Relaxed structures from a DFT study of a Si vacancy near the interface of SiO2 on Si(001) (model 3)

They can include metastable forms and reference structures, such as a clean host or a free molecule. Learned potentials proposed many of the starting structures, and made any amorphous part.

A periodic cell (H6O69Si132, charge -3, net moment 1 μB), relaxed in r2SCAN:
207
Lattice="10.8886 0 0 0 10.8886 0 0.5359 0.1607 30.0152" pbc="T T T"
O 2.835 8.225 0.169
O 8.338 2.739 0.271
Si 4.436 4.146 0.693
Si 1.685 7.136 0.664
Si 3.953 9.344 0.682
Si 1.323 1.338 0.772
Si 7.272 1.601 0.833
Si 7.498 7.433 0.834
Si 9.187 9.155 0.808
Si 9.448 3.806 0.888
Si 2.853 5.449 1.906
Si 2.854 0.066 2.021
Si 8.358 5.56 2.024
Si 0.129 8.249 2.031
Si 5.606 8.253 1.996
Si 5.71 2.817 2.122
Si 0.054 2.643 2.227
Si 8.329 10.891 2.157
Si 4.26 6.81 3.33
Si 4.253 1.421 3.384
Si 1.508 4.118 3.372
Si 9.744 6.836 3.439
Si 1.497 9.6 3.422
Si 7.021 4.217 3.47
Si 6.873 9.606 3.47
Si 9.642 1.322 3.601
Si 2.881 2.776 4.745
Si 2.915 8.202 4.722
Si 5.566 0.087 4.827
Si 0.197 5.476 4.797
Si 5.605 5.53 4.806
Si 8.31 8.21 4.758
Si 8.327 2.818 4.854
Si 0.159 10.876 4.874
Si 1.522 1.409 6.137
Si 4.239 4.138 6.125
Si 1.556 6.858 6.126
Si 6.947 1.442 6.172
Si 9.705 4.178 6.209
Si 6.978 6.885 6.193
Si 9.654 9.53 6.193
Si 4.258 9.553 6.168
Si 8.284 0.044 7.525
Si 0.154 2.749 7.512
Si 5.593 2.804 7.513
Si 2.905 5.501 7.506
Si 0.152 8.155 7.511
Si 2.857 10.912 7.487
Si 8.381 5.592 7.6
Si 5.688 8.281 7.599
Si 4.207 1.414 8.812
Si 1.531 4.104 8.837
Si 1.46 9.58 8.844
Si 9.694 1.361 8.873
Si 6.98 4.164 8.867
Si 4.276 6.87 8.878
Si 9.682 7.013 9.057
Si 7.113 9.572 9.059
Si 5.545 0.064 10.155
Si 2.857 2.726 10.203
Si 8.287 2.727 10.21
Si 11.036 5.44 10.163
Si 2.822 8.196 10.194
Si 5.692 5.564 10.253
Si 10.821 10.696 10.253
Si 8.887 8.78 10.822
Si 1.43 1.275 11.438
Si 4.267 4.121 11.52
Si 1.481 6.771 11.548
Si 7.141 7.005 11.509
Si 4.186 9.592 11.528
Si 6.863 1.383 11.571
Si 9.67 4.095 11.55
Si 10.723 8.072 12.6
Si 8.178 10.604 12.562
Si 11.02 2.639 12.819
Si 5.568 8.193 12.805
Si 2.89 5.427 12.882
Si 8.285 5.459 12.906
Si 2.768 10.892 12.911
Si 5.525 2.763 12.971
Si 9.523 1.143 13.89
Si 1.275 9.351 13.972
Si 1.52 4.013 14.187
Si 4.248 6.874 14.185
Si 6.847 9.536 14.216
Si 4.145 1.38 14.342
Si 6.945 4.129 14.305
Si 9.663 6.771 14.286
Si 10.819 10.686 15.302
Si 8.335 2.551 15.386
Si 2.702 8.142 15.428
Si 11.051 5.343 15.563
Si 5.737 5.727 15.629
Si 8.224 8.168 15.584
Si 3.008 2.949 15.717
Si 5.519 10.872 15.659
O 1.003 0.798 16.058
Si 10.037 3.554 16.67
Si 4.18 4.605 16.834
Si 1.746 6.52 16.842
Si 3.904 9.584 16.827
Si 7.229 1.114 16.871
Si 9.349 9.724 16.851
Si 0.768 1.956 17.158
O 2.281 2.553 17.204
Si 6.87 7.132 17.217
O 2.985 5.593 17.413
O 8.302 10.874 17.43
H 3.024 10.492 17.623
H 9.566 3.887 18.033
O 4.96 3.982 18.143
O 6.76 2.004 18.182
O 1.048 7.176 18.18
O 9.957 8.981 18.209
Si 5.309 8.512 18.322
O 11.178 1.212 18.531
Si 6.283 3.395 18.84
O 7.506 4.467 18.922
O 9.53 6.413 18.936
Si 10.586 7.655 18.899
Si 7.939 6.039 19.091
O 5.907 9.803 19.205
O 4.734 7.501 19.52
Si 10.901 1.213 20.102
O 5.838 3.088 20.363
O 11.011 8.092 20.415
O 9.314 1.157 20.494
O 0.653 2.559 20.712
O 7.703 6.343 20.71
Si 5.62 10.375 20.687
O 0.676 10.745 20.718
O 4.639 0.768 20.781
O 3.249 2.947 21.032
Si 4.545 7.651 21.115
Si 4.717 2.324 21.218
Si 10.912 9.402 21.348
O 7.019 10.854 21.331
O 1.574 4.935 21.431
O 3.021 7.244 21.496
O 4.902 9.182 21.537
Si 8.573 0.222 21.598
Si 1.772 3.314 21.581
O 9.337 9.684 21.636
O 5.498 6.672 21.982
Si 7.004 6.119 22.15
Si 2.317 6.056 22.329
O 6.984 4.557 22.621
O 5.218 2.515 22.757
O 0.779 9.142 22.751
O 8.718 0.931 23.042
O 1.531 2.807 23.099
O 3.461 5.241 23.136
O 1.325 6.679 23.441
O 7.701 6.956 23.364
Si 6.208 3.499 23.581
H 1.984 3.239 23.83
Si 0.656 8.062 23.94
O 10.007 7.764 24.253
O 7.223 2.572 24.432
Si 8.105 1.217 24.498
O 5.346 4.353 24.657
Si 3.935 5.127 24.666
Si 8.572 7.226 24.702
O 7.201 10.825 24.961
O 4.089 6.59 25.323
O 1.359 8.628 25.264
O 2.766 4.235 25.356
O 9.355 1.476 25.494
O 8.739 5.834 25.528
O 7.945 8.375 25.671
O 5.439 8.862 25.767
H 2.842 10.585 25.848
Si 6.892 9.578 25.964
O 0.783 2.72 26.192
Si 4.551 7.671 26.444
Si 2.137 9.438 26.431
Si 10.171 2.259 26.649
Si 2.061 3.593 26.665
O 9.363 3.631 26.98
Si 8.993 5.216 27.01
O 3.23 8.387 27.051
O 3.152 2.64 27.374
O 5.324 4.169 27.438
O 5.407 6.844 27.549
O 1.083 9.979 27.529
O 6.954 10.202 27.461
O 1.656 4.807 27.635
O 10.22 6.046 27.695
O 5.402 1.459 27.765
O 7.624 5.399 27.838
O 10.346 1.199 27.861
Si 4.607 2.838 28.058
Si 6.043 5.464 28.136
Si 6.176 0.249 28.547
Si 0.595 5.554 28.609
Si 11.056 10.806 28.59
O 9.967 9.795 29.23
O 1.393 6.752 29.334
O 5.115 10.205 29.33
H 7.752 7.357 29.408
O 7.232 0.96 29.526
O 4.474 3.139 29.635
O 10.899 4.468 29.633
O 5.791 5.382 29.731
O 1.058 0.427 29.821
H 2.401 2.492 29.853

A periodic cell (H6O69Si132, charge -2), relaxed in r2SCAN:
207
Lattice="10.8886 0 0 0 10.8886 0 0.5359 0.1607 30.0152" pbc="T T T"
O 2.891 8.14 0.188
O 8.378 2.622 0.27
Si 4.442 4.068 0.661
Si 1.716 7.064 0.654
Si 4 9.275 0.684
Si 1.328 1.277 0.773
Si 7.302 1.499 0.838
Si 7.505 7.342 0.802
Si 9.198 9.062 0.801
Si 9.477 3.685 0.91
Si 2.857 5.359 1.873
Si 2.884 0.013 1.991
Si 8.368 5.464 1.984
Si 0.15 8.172 2.011
Si 5.668 8.19 2.03
Si 5.721 2.732 2.082
Si 8.351 10.782 2.186
Si 0.044 2.48 2.303
Si 1.52 4.021 3.334
Si 4.276 6.716 3.27
Si 4.292 1.343 3.364
Si 7.039 4.105 3.431
Si 9.735 6.746 3.393
Si 1.512 9.56 3.376
Si 6.988 9.478 3.568
Si 9.685 1.079 3.712
Si 2.89 8.114 4.618
Si 2.894 2.708 4.705
Si 0.21 5.412 4.722
Si 5.603 5.443 4.729
Si 8.33 2.663 4.814
Si 5.607 10.894 4.807
Si 8.545 8.152 4.908
Si 0.197 10.578 5.058
Si 1.341 7.012 6.014
Si 1.508 1.36 6.071
Si 4.184 4.138 6.067
Si 9.689 4.09 6.096
Si 6.959 6.834 6.055
Si 4.17 9.521 6.059
Si 6.986 1.321 6.195
Si 10.484 8.774 6.753
Si 11.018 2.715 7.448
Si 5.561 2.765 7.439
Si 8.291 5.474 7.421
Si 2.756 5.581 7.37
Si 5.576 8.211 7.415
Si 8.466 10.741 7.436
Si 2.829 10.906 7.443
Si 9.639 7.052 8.533
Si 1.255 9.559 8.57
Si 1.453 4.166 8.744
Si 4.164 1.432 8.761
Si 9.588 1.397 8.811
Si 6.908 4.146 8.785
Si 4.155 6.886 8.763
Si 6.891 9.633 8.78
Si 10.944 5.601 9.978
Si 8.241 8.2 10.05
Si 2.7 8.278 10.016
Si 5.499 0.102 10.123
Si 2.816 2.806 10.116
Si 5.534 5.518 10.12
Si 10.992 10.932 10.113
Si 8.249 2.798 10.162
Si 9.637 4.22 11.433
Si 1.442 6.845 11.415
Si 9.582 9.55 11.422
Si 4.088 9.644 11.423
Si 1.465 1.42 11.459
Si 6.839 1.451 11.511
Si 4.199 4.145 11.489
Si 6.91 6.879 11.47
Si 5.504 8.29 12.728
Si 11.005 2.808 12.767
Si 2.849 5.524 12.813
Si 10.915 8.146 12.764
Si 8.183 10.894 12.763
Si 2.796 0.101 12.889
Si 5.516 2.826 12.943
Si 8.272 5.523 12.857
Si 9.563 1.393 14.002
Si 4.227 6.958 14.138
Si 1.377 9.499 14.07
Si 1.515 4.122 14.159
Si 6.825 9.578 14.19
Si 4.152 1.458 14.336
Si 6.928 4.217 14.284
Si 9.616 6.853 14.271
Si 10.833 10.816 15.327
Si 8.327 2.731 15.48
Si 11.053 5.447 15.533
Si 2.765 8.238 15.468
Si 5.715 5.813 15.588
Si 8.205 8.246 15.586
Si 5.533 10.949 15.637
Si 2.995 3.033 15.697
O 1.02 0.902 16.1
Si 10.063 3.699 16.728
Si 4.173 4.683 16.806
Si 1.748 6.613 16.824
Si 9.348 9.81 16.843
Si 7.221 1.2 16.875
Si 3.964 9.665 16.865
Si 0.775 2.064 17.197
O 2.286 2.672 17.2
Si 6.871 7.169 17.207
O 2.974 5.666 17.379
O 8.305 10.963 17.406
H 3.069 10.59 17.619
O 4.964 4.061 18.098
H 9.676 4.072 18.103
O 1.034 7.252 18.149
O 6.701 2.038 18.189
O 9.95 9.047 18.183
Si 5.349 8.557 18.351
O 11.167 1.304 18.545
Si 6.256 3.45 18.836
O 7.507 4.493 18.882
O 9.516 6.484 18.909
Si 10.576 7.722 18.886
Si 7.94 6.061 19.09
O 5.974 9.83 19.222
O 4.775 7.53 19.525
Si 10.885 1.266 20.123
O 5.787 3.167 20.347
O 11.017 8.147 20.39
O 9.297 1.191 20.496
O 4.654 0.802 20.729
O 0.624 2.613 20.73
O 7.711 6.329 20.704
Si 5.639 10.411 20.697
O 0.668 10.791 20.71
O 3.222 2.941 21.036
Si 4.576 7.675 21.128
Si 4.702 2.349 21.209
Si 10.914 9.443 21.346
O 1.589 4.967 21.419
O 7.017 10.901 21.363
O 3.056 7.253 21.486
O 4.909 9.217 21.53
Si 8.578 0.249 21.613
Si 1.759 3.347 21.599
O 9.333 9.707 21.613
O 5.539 6.709 21.995
Si 7.029 6.107 22.162
Si 2.343 6.072 22.328
O 6.982 4.543 22.615
O 5.225 2.506 22.739
O 0.783 9.167 22.738
O 8.748 0.934 23.059
O 1.507 2.846 23.111
O 3.474 5.236 23.129
O 1.354 6.709 23.427
O 7.769 6.915 23.362
Si 6.213 3.48 23.581
H 1.962 3.26 23.853
Si 0.688 8.089 23.936
O 10.046 7.779 24.267
O 7.218 2.542 24.429
Si 8.103 1.186 24.512
O 5.346 4.33 24.652
Si 3.931 5.098 24.666
Si 8.625 7.198 24.712
O 7.199 10.782 24.939
O 1.421 8.664 25.234
O 2.761 4.192 25.34
O 4.075 6.556 25.328
O 9.341 1.423 25.52
O 8.819 5.811 25.541
O 7.961 8.335 25.663
O 5.452 8.81 25.763
Si 6.904 9.532 25.95
H 2.89 10.591 25.93
O 0.795 2.647 26.174
Si 4.558 7.628 26.45
Si 2.17 9.425 26.453
Si 2.073 3.519 26.649
Si 10.185 2.202 26.658
O 9.387 3.58 26.985
Si 9.021 5.164 27.022
O 3.245 8.352 27.063
O 3.177 2.561 27.33
O 5.336 4.1 27.419
O 6.985 10.148 27.445
O 5.41 6.783 27.542
O 1.08 9.916 27.535
O 1.663 4.713 27.64
O 5.434 1.391 27.772
O 7.628 5.344 27.806
O 10.231 5.96 27.768
O 10.364 1.15 27.874
Si 4.622 2.765 28.035
Si 6.049 5.399 28.116
Si 6.205 0.174 28.544
Si 0.625 5.452 28.644
Si 11.061 10.748 28.598
O 9.965 9.745 29.237
O 1.432 6.667 29.33
O 5.151 10.114 29.318
H 7.715 7.304 29.382
O 7.268 0.855 29.537
O 4.461 3.068 29.609
O 10.977 4.357 29.69
O 5.804 5.303 29.712
O 1.079 0.355 29.823
H 2.351 2.476 29.87

A periodic cell (H6O69Si132, charge -2), relaxed in r2SCAN:
207
Lattice="10.8886 0 0 0 10.8886 0 0.5359 0.1607 30.0152" pbc="T T T"
O 2.841 8.233 0.176
O 8.343 2.748 0.276
Si 4.445 4.156 0.686
Si 1.69 7.14 0.656
Si 3.959 9.355 0.673
Si 1.325 1.346 0.763
Si 7.276 1.608 0.828
Si 7.504 7.444 0.827
Si 9.197 9.168 0.826
Si 9.454 3.818 0.879
Si 2.862 5.459 1.905
Si 2.861 0.08 2.017
Si 8.366 5.574 2.022
Si 0.146 8.255 2.038
Si 5.615 8.266 1.994
Si 5.718 2.828 2.12
Si 8.334 0.024 2.17
Si 0.063 2.658 2.224
Si 4.269 6.82 3.33
Si 4.261 1.433 3.38
Si 1.516 4.13 3.37
Si 9.754 6.844 3.44
Si 1.514 9.615 3.425
Si 7.027 4.23 3.468
Si 6.878 9.618 3.471
Si 9.655 1.346 3.608
Si 2.888 2.787 4.742
Si 2.929 8.214 4.732
Si 5.574 0.101 4.826
Si 0.207 5.489 4.799
Si 5.613 5.541 4.806
Si 8.318 8.22 4.761
Si 8.335 2.84 4.866
Si 0.17 10.891 4.874
Si 1.532 1.422 6.135
Si 4.246 4.147 6.124
Si 1.566 6.868 6.127
Si 6.953 1.455 6.171
Si 9.716 4.205 6.225
Si 6.985 6.896 6.193
Si 9.662 9.542 6.188
Si 4.277 9.569 6.178
Si 2.868 0.039 7.483
Si 8.298 0.061 7.519
Si 0.165 2.763 7.508
Si 5.6 2.816 7.512
Si 2.914 5.51 7.506
Si 0.168 8.176 7.506
Si 8.379 5.62 7.62
Si 5.707 8.284 7.612
Si 4.216 1.424 8.808
Si 1.54 4.113 8.832
Si 1.479 9.591 8.836
Si 9.701 1.38 8.864
Si 6.985 4.171 8.871
Si 4.282 6.876 8.881
Si 9.716 7.039 9.074
Si 7.132 9.601 9.068
Si 5.54 0.069 10.16
Si 2.861 2.73 10.197
Si 8.29 2.73 10.21
Si 11.043 5.436 10.172
Si 2.825 8.2 10.194
Si 10.834 10.711 10.226
Si 5.692 5.565 10.252
Si 8.869 8.758 10.844
Si 1.432 1.275 11.438
Si 4.268 4.119 11.524
Si 1.49 6.765 11.548
Si 7.13 6.992 11.545
Si 4.185 9.589 11.53
Si 6.859 1.388 11.566
Si 9.668 4.092 11.553
Si 10.705 8.035 12.598
Si 8.147 10.58 12.554
Si 11.017 2.633 12.817
Si 5.55 8.183 12.82
Si 2.887 5.416 12.889
Si 8.277 5.439 12.922
Si 2.763 10.886 12.91
Si 5.517 2.753 12.975
Si 9.527 1.116 13.868
Si 1.259 9.347 13.957
Si 1.516 4.002 14.19
Si 4.239 6.855 14.196
Si 6.835 9.518 14.228
Si 4.136 1.371 14.344
Si 6.933 4.112 14.314
Si 9.647 6.753 14.301
Si 10.811 10.672 15.303
Si 8.327 2.518 15.364
Si 2.68 8.127 15.417
Si 11.043 5.324 15.565
Si 5.733 5.714 15.642
Si 8.215 8.157 15.594
Si 3.002 2.94 15.722
Si 5.505 10.862 15.659
O 0.996 0.791 16.044
Si 10.023 3.527 16.653
Si 4.173 4.594 16.845
Si 1.732 6.508 16.845
Si 3.883 9.572 16.817
Si 7.218 1.102 16.869
Si 9.342 9.715 16.857
Si 0.76 1.939 17.159
O 2.271 2.541 17.201
Si 6.862 7.124 17.227
O 2.977 5.588 17.407
O 8.291 10.863 17.424
H 3.005 10.489 17.601
H 9.517 3.86 18.001
O 6.754 2.006 18.163
O 4.95 3.975 18.152
O 1.04 7.173 18.174
O 9.951 8.973 18.209
Si 5.289 8.506 18.322
O 11.169 1.192 18.524
Si 6.278 3.388 18.846
O 7.499 4.463 18.917
O 9.526 6.404 18.927
Si 10.58 7.649 18.905
Si 7.937 6.031 19.099
O 5.878 9.806 19.189
O 4.719 7.493 19.514
Si 10.903 1.204 20.102
O 5.844 3.069 20.364
O 11.006 8.086 20.417
O 9.316 1.152 20.491
O 0.663 2.553 20.692
O 7.705 6.338 20.711
Si 5.613 10.37 20.682
O 0.679 10.736 20.714
O 4.633 0.761 20.786
O 3.255 2.95 21.028
Si 4.537 7.642 21.113
Si 4.717 2.317 21.225
O 7.021 10.844 21.308
O 1.571 4.929 21.43
Si 10.913 9.397 21.352
O 3.014 7.238 21.494
O 4.904 9.171 21.529
Si 8.571 0.218 21.594
Si 1.773 3.308 21.574
O 9.338 9.681 21.637
O 5.494 6.66 21.97
Si 7 6.113 22.152
Si 2.311 6.05 22.331
O 6.985 4.551 22.618
O 5.219 2.511 22.761
O 0.781 9.136 22.753
O 8.706 0.93 23.036
O 1.528 2.792 23.088
O 3.459 5.238 23.136
O 1.321 6.673 23.443
O 7.691 6.954 23.365
Si 6.209 3.498 23.583
H 1.984 3.218 23.821
Si 0.651 8.056 23.942
O 10 7.761 24.246
O 7.223 2.573 24.437
Si 8.105 1.217 24.497
O 5.348 4.356 24.657
Si 3.936 5.128 24.665
Si 8.567 7.224 24.7
O 7.202 10.826 24.963
O 4.089 6.59 25.325
O 1.347 8.62 25.271
O 2.771 4.232 25.358
O 9.358 1.476 25.491
O 8.736 5.832 25.527
O 7.941 8.371 25.672
O 5.436 8.868 25.77
H 2.826 10.585 25.85
Si 6.893 9.578 25.962
O 0.785 2.72 26.201
Si 4.549 7.675 26.442
Si 2.129 9.433 26.432
Si 10.171 2.258 26.647
Si 2.065 3.594 26.665
O 9.363 3.631 26.986
Si 8.994 5.216 27.007
O 3.227 8.388 27.053
O 3.154 2.643 27.383
O 5.327 4.176 27.442
O 1.078 9.969 27.54
O 6.96 10.202 27.462
O 1.665 4.812 27.636
O 5.408 6.853 27.551
O 10.221 6.047 27.694
O 5.414 1.469 27.769
O 7.629 5.406 27.845
O 10.342 1.198 27.864
Si 4.612 2.844 28.058
Si 6.046 5.473 28.132
Si 6.185 0.254 28.54
Si 0.601 5.559 28.6
Si 11.054 10.808 28.591
O 1.393 6.758 29.337
O 9.968 9.803 29.252
O 5.12 10.214 29.328
H 7.766 7.371 29.402
O 7.239 0.956 29.533
O 4.481 3.144 29.639
O 10.91 4.475 29.632
O 5.796 5.394 29.732
O 1.056 0.432 29.825
H 2.406 2.5 29.848

A periodic cell (H6O69Si132, charge -4), relaxed in r2SCAN:
207
Lattice="10.8886 0 0 0 10.8886 0 0.5359 0.1607 30.0152" pbc="T T T"
O 2.831 8.22 0.158
O 8.335 2.733 0.261
Si 4.43 4.139 0.704
Si 1.683 7.137 0.673
Si 3.946 9.335 0.693
Si 1.328 1.336 0.788
Si 7.272 1.598 0.841
Si 9.182 9.146 0.8
Si 9.442 3.792 0.902
Si 7.5 7.429 0.852
Si 2.844 5.442 1.903
Si 2.852 0.054 2.024
Si 8.356 5.545 2.025
Si 0.113 8.247 2.026
Si 5.596 8.246 1.996
Si 5.706 2.81 2.123
Si 8.327 10.873 2.147
Si 0.046 2.629 2.23
Si 4.25 6.805 3.327
Si 4.248 1.413 3.385
Si 1.501 4.108 3.369
Si 9.736 6.83 3.437
Si 1.487 9.589 3.42
Si 7.018 4.208 3.471
Si 6.869 9.596 3.466
Si 9.63 1.304 3.599
Si 2.874 2.769 4.739
Si 2.907 8.194 4.712
Si 8.306 8.204 4.747
Si 5.56 0.077 4.823
Si 8.32 2.806 4.844
Si 0.189 5.466 4.791
Si 5.597 5.522 4.799
Si 0.15 10.865 4.87
Si 1.515 1.4 6.133
Si 4.232 4.131 6.121
Si 1.55 6.85 6.12
Si 6.941 1.433 6.169
Si 9.698 4.159 6.196
Si 6.971 6.877 6.183
Si 4.245 9.543 6.157
Si 9.646 9.518 6.189
Si 0.146 2.74 7.511
Si 5.585 2.795 7.508
Si 2.897 5.493 7.5
Si 0.142 8.14 7.507
Si 2.849 10.902 7.485
Si 8.275 10.921 7.522
Si 8.377 5.573 7.579
Si 5.675 8.275 7.584
Si 4.202 1.405 8.813
Si 1.524 4.099 8.838
Si 1.446 9.572 8.845
Si 9.687 1.349 8.874
Si 6.973 4.158 8.86
Si 4.271 6.862 8.871
Si 9.659 6.996 9.038
Si 7.1 9.554 9.046
Si 5.55 0.059 10.151
Si 2.85 2.72 10.205
Si 8.283 2.724 10.206
Si 11.029 5.444 10.155
Si 2.819 8.192 10.189
Si 5.687 5.559 10.251
Si 10.806 10.682 10.264
Si 8.889 8.784 10.786
Si 1.424 1.27 11.437
Si 4.263 4.119 11.515
Si 9.669 4.096 11.544
Si 1.471 6.778 11.548
Si 7.144 7.009 11.481
Si 4.185 9.592 11.522
Si 6.869 1.377 11.575
Si 10.731 8.1 12.597
Si 8.203 10.616 12.567
Si 11.018 2.641 12.818
Si 5.579 8.198 12.792
Si 2.89 5.433 12.875
Si 8.287 5.471 12.894
Si 2.769 10.892 12.91
Si 5.53 2.767 12.966
Si 9.515 1.162 13.905
Si 1.285 9.349 13.98
Si 1.52 4.018 14.181
Si 4.251 6.886 14.175
Si 6.854 9.549 14.206
Si 4.149 1.383 14.338
Si 6.951 4.139 14.299
Si 9.672 6.784 14.272
Si 10.821 10.693 15.298
Si 8.338 2.576 15.405
Si 2.716 8.151 15.438
Si 11.055 5.355 15.558
Si 5.737 5.736 15.619
Si 8.226 8.173 15.574
Si 3.01 2.953 15.709
Si 5.526 10.878 15.658
O 1.003 0.797 16.071
Si 10.045 3.573 16.683
Si 4.184 4.61 16.822
Si 1.754 6.523 16.838
Si 3.918 9.592 16.838
Si 9.351 9.728 16.843
Si 7.234 1.121 16.874
Si 0.771 1.967 17.156
O 2.287 2.559 17.202
Si 6.874 7.136 17.211
O 2.989 5.591 17.416
O 8.308 10.878 17.432
H 3.035 10.49 17.642
H 9.608 3.906 18.059
O 4.967 3.979 18.13
O 6.764 1.996 18.2
O 1.053 7.173 18.183
O 9.96 8.984 18.206
Si 5.324 8.517 18.323
O 11.187 1.231 18.54
Si 6.286 3.397 18.835
O 7.51 4.468 18.924
O 9.53 6.418 18.945
Si 10.589 7.658 18.892
Si 7.938 6.043 19.086
O 5.931 9.801 19.219
O 4.747 7.508 19.53
Si 10.9 1.224 20.106
O 5.83 3.106 20.362
O 11.015 8.099 20.412
O 9.313 1.166 20.5
O 0.648 2.566 20.73
O 7.701 6.339 20.711
Si 5.627 10.382 20.689
O 0.673 10.754 20.723
O 4.643 0.775 20.772
O 3.246 2.946 21.043
Si 4.553 7.661 21.121
Si 4.719 2.33 21.215
Si 10.909 9.406 21.343
O 7.017 10.873 21.347
O 1.58 4.943 21.434
O 3.03 7.252 21.502
O 4.905 9.194 21.545
Si 8.575 0.229 21.602
Si 1.771 3.321 21.591
O 9.332 9.687 21.628
O 5.505 6.687 21.996
Si 7.009 6.123 22.153
Si 2.324 6.063 22.333
O 6.982 4.562 22.629
O 0.773 9.147 22.749
O 5.223 2.512 22.754
O 8.731 0.927 23.05
O 1.529 2.823 23.111
O 3.465 5.245 23.14
O 1.33 6.687 23.441
O 7.716 6.958 23.364
Si 6.208 3.498 23.583
H 1.98 3.258 23.843
Si 0.661 8.071 23.942
O 10.015 7.768 24.264
O 7.227 2.571 24.428
Si 8.109 1.214 24.504
O 5.34 4.343 24.66
Si 3.935 5.127 24.672
Si 8.578 7.228 24.708
O 7.201 10.824 24.961
O 4.096 6.59 25.324
O 1.373 8.643 25.256
O 2.758 4.244 25.358
O 9.355 1.474 25.5
O 8.742 5.836 25.531
O 7.949 8.379 25.672
O 5.443 8.857 25.767
H 2.866 10.586 25.847
Si 6.893 9.58 25.971
O 0.783 2.722 26.186
Si 2.149 9.447 26.432
Si 4.556 7.669 26.451
Si 10.174 2.26 26.655
Si 2.058 3.594 26.67
O 9.361 3.632 26.975
Si 8.994 5.216 27.017
O 3.233 8.387 27.049
O 3.154 2.64 27.364
O 5.324 4.166 27.437
O 1.092 9.995 27.517
O 6.95 10.205 27.463
O 1.648 4.802 27.641
O 5.408 6.84 27.552
O 10.222 6.044 27.696
O 5.396 1.453 27.763
O 7.621 5.397 27.834
O 10.353 1.204 27.863
Si 4.606 2.834 28.062
Si 6.041 5.458 28.146
Si 6.17 0.247 28.559
Si 0.592 5.551 28.625
Si 11.064 10.809 28.595
O 9.977 9.792 29.217
O 1.397 6.75 29.335
O 5.11 10.198 29.334
H 7.743 7.344 29.428
O 7.225 0.965 29.527
O 4.469 3.138 29.633
O 10.89 4.466 29.64
O 5.788 5.373 29.736
O 1.071 0.431 29.815
H 2.401 2.497 29.873
